Relaxed structures: C2/m Al2O3(100) on Fd-3m ZnGa2O4(100)

2 cells of Al2O3(100) on 1 of ZnGa2O4(100), with [001] along [011]; the film is strained by +4.9% and +1.4% in the plane and −3.4% along its normal. The learned potential PET-MAD placed the film on the substrate, for up to three pairs of terminations. DFT then relaxed up to 6 Å on each side of the interface, with the rest of the substrate held and the rest of the film rigid, and the same atoms of each slab alone.

The strained slab of C2/m Al2O3(100) alone (32 Al and 48 O atoms), relaxed in r2SCAN+rVV10:
80
Lattice="5.8848 0 0 0 5.8848 0 0 0 33.6" pbc="T T F"
O 1.91 0 6.669
O 4.425 0 6.687
O 1.91 2.942 6.669
O 4.425 2.942 6.686
Al 3.163 1.471 6.92
Al 3.164 4.413 6.92
Al 0.229 0 7.401
Al 0.229 2.942 7.401
O 0.24 1.471 8.39
O 0.24 4.413 8.389
O 3.145 1.471 8.727
O 3.145 4.413 8.727
Al 3.182 0 9.676
Al 3.182 2.942 9.676
Al 0.145 1.471 10.251
Al 0.146 4.413 10.251
O 1.528 0 10.43
O 1.528 2.942 10.43
O 4.824 2.942 10.36
O 4.824 5.884 10.36
O 0.308 1.471 12.158
O 0.308 4.413 12.158
Al 1.709 0.001 12.318
O 2.93 1.472 12.251
Al 1.709 2.943 12.318
O 2.93 4.414 12.251
Al 4.566 1.471 12.979
Al 4.566 4.413 12.979
O 4.624 -0.001 13.94
O 4.624 2.942 13.94
O 1.6 0 14.154
O 1.6 2.942 14.154
Al 1.656 1.471 15.116
Al 1.656 4.413 15.116
O 3.294 1.47 15.842
Al 4.514 2.941 15.776
O 3.294 4.413 15.842
Al 4.514 5.883 15.776
O 0.029 1.471 15.935
O 0.029 4.413 15.935
O 4.697 0 17.665
O 4.697 2.942 17.665
O 1.435 0.001 17.757
Al 0.214 1.472 17.824
O 1.435 2.943 17.757
Al 0.214 4.414 17.824
Al 3.071 0 18.485
Al 3.071 2.942 18.485
O 3.129 1.471 19.446
O 3.129 4.413 19.446
O 0.105 1.471 19.66
O 0.105 4.413 19.66
Al 0.161 0 20.622
Al 0.161 2.942 20.622
Al 3.019 1.47 21.282
O 1.799 2.941 21.348
Al 3.019 4.412 21.282
O 1.799 5.884 21.348
O 4.418 0 21.441
O 4.418 2.942 21.441
O 3.197 1.471 23.166
O 5.788 1.472 23.231
O 3.197 4.413 23.166
O 5.788 4.414 23.231
Al 4.582 0 23.351
Al 4.582 2.943 23.351
Al 1.544 1.471 23.922
Al 1.544 4.413 23.922
O 1.579 0 24.868
O 1.579 2.942 24.868
O 4.486 0 25.213
O 4.486 2.942 25.213
Al 4.499 1.472 26.2
Al 4.499 4.414 26.2
Al 1.564 0.002 26.678
Al 1.564 2.944 26.678
O 0.306 1.473 26.916
O 2.815 1.472 26.934
O 0.306 4.416 26.916
O 2.815 4.415 26.934

The interface (32 Al, 18 Ga, 84 O and 9 Zn atoms), relaxed in r2SCAN+rVV10:
143
Lattice="5.8848 0 0 0 5.8848 0 0 0 56" pbc="T T F"
O 1.332 3.342 7.313
O 4.409 5.254 7.701
Ga 5.814 4.226 7.785
Zn 2.412 2.984 8.78
Ga 4.343 5.882 9.502
O 5.83 1.241 9.63
O 2.846 1.336 9.719
O 0.041 4.487 9.717
Ga 1.335 0.024 9.946
O 2.821 4.586 9.856
Zn 5.871 2.815 10.783
O 4.246 0.009 11.662
O 1.597 0.03 11.825
Ga 2.969 1.47 11.814
Ga 2.954 4.426 11.814
O 1.618 2.926 11.899
O 4.271 2.94 11.898
Zn 5.804 0 12.859
O 2.942 1.605 13.793
O 2.942 4.279 13.793
Ga 1.471 2.942 13.888
Ga 4.414 2.942 13.888
O 0 1.605 13.983
O 0 4.279 13.983
Zn 2.942 0 14.929
O 1.337 2.942 15.874
O 4.548 2.942 15.874
Ga 0 1.471 15.969
Ga 0 4.414 15.969
O 1.337 0 16.064
O 4.548 0 16.064
Zn 2.942 2.942 17.009
Ga 1.471 0 18.05
Ga 4.414 0 18.05
O 0 1.337 17.955
O 0 4.548 17.955
O 2.942 1.337 18.144
O 2.942 4.548 18.144
Zn 0 2.942 19.09
O 1.605 0 20.035
O 4.279 0 20.035
Ga 2.942 1.471 20.13
Ga 2.942 4.414 20.13
O 1.605 2.942 20.225
O 4.279 2.942 20.225
Zn 5.882 5.809 21.161
O 2.956 1.607 22.116
O 2.946 4.275 22.122
O 5.873 1.598 22.187
Ga 1.468 2.952 22.2
Ga 4.418 2.961 22.202
O 0.002 4.25 22.356
Zn 3.019 5.865 23.273
Ga 5.875 1.334 24.063
O 1.317 2.821 24.147
O 4.556 2.839 24.247
O 1.393 0.067 24.42
O 4.637 5.847 24.35
Ga 5.865 4.351 24.481
Zn 2.92 2.384 25.159
O 0.477 4.337 26.274
Ga 1.519 5.763 26.436
O 2.652 1.279 26.629
O 1.307 0.014 28.381
O 4.333 0.178 28.472
Al 2.85 1.468 28.509
O 4.29 2.736 28.456
O 1.279 2.597 28.556
Al 5.679 1.472 28.747
Al 1.305 4.256 29.233
Al 4.287 4.404 29.19
O 2.801 4.363 30.159
O 5.733 4.36 30.203
O 2.806 1.359 30.413
O 5.74 1.353 30.518
Al 1.358 1.4 31.411
Al 4.244 1.396 31.427
Al 5.739 4.244 32.041
Al 2.802 4.258 32.028
O 1.339 3.042 32.111
O 4.261 3.036 32.128
O 1.34 5.64 32.201
O 4.26 5.634 32.204
O 2.8 4.416 33.934
O 5.742 4.416 33.934
O 2.8 1.154 34.026
O 5.743 1.154 34.026
Al 1.329 5.818 34.093
Al 4.272 5.818 34.093
Al 2.799 2.79 34.754
Al 5.742 2.79 34.754
O 1.328 2.848 35.715
O 4.271 2.848 35.715
O 1.328 5.708 35.929
O 4.271 5.708 35.929
Al 2.8 5.765 36.891
Al 5.742 5.765 36.891
O 2.799 1.518 37.617
O 5.741 1.518 37.617
Al 1.327 2.738 37.551
Al 4.27 2.738 37.551
O 2.8 4.137 37.71
O 5.742 4.137 37.71
O 1.328 2.921 39.44
O 4.271 2.921 39.44
O 1.329 5.543 39.533
O 4.272 5.543 39.533
Al 2.8 4.322 39.599
Al 5.743 4.322 39.599
Al 1.328 1.295 40.26
Al 4.271 1.295 40.26
O 2.799 1.352 41.221
O 5.742 1.352 41.221
O 2.8 4.213 41.436
O 5.742 4.213 41.436
Al 1.328 4.27 42.397
Al 4.271 4.27 42.397
O 1.328 0.023 43.123
O 4.27 0.023 43.123
Al 2.799 1.242 43.057
Al 5.741 1.242 43.057
O 1.328 2.642 43.216
O 4.271 2.642 43.216
O 2.799 1.42 44.941
O 5.742 1.42 44.941
O 2.8 4.012 45.006
O 5.743 4.012 45.006
Al 1.329 2.805 45.126
Al 4.271 2.805 45.126
Al 2.8 5.652 45.698
Al 5.742 5.652 45.698
O 1.328 5.687 46.643
O 4.271 5.687 46.643
O 1.329 2.709 46.988
O 4.271 2.709 46.988
Al 2.8 2.723 47.976
Al 5.742 2.723 47.976
Al 1.331 5.672 48.453
Al 4.273 5.672 48.453
O 2.801 1.038 48.709
O 5.743 1.038 48.709
O 2.802 4.414 48.691
O 5.744 4.414 48.691
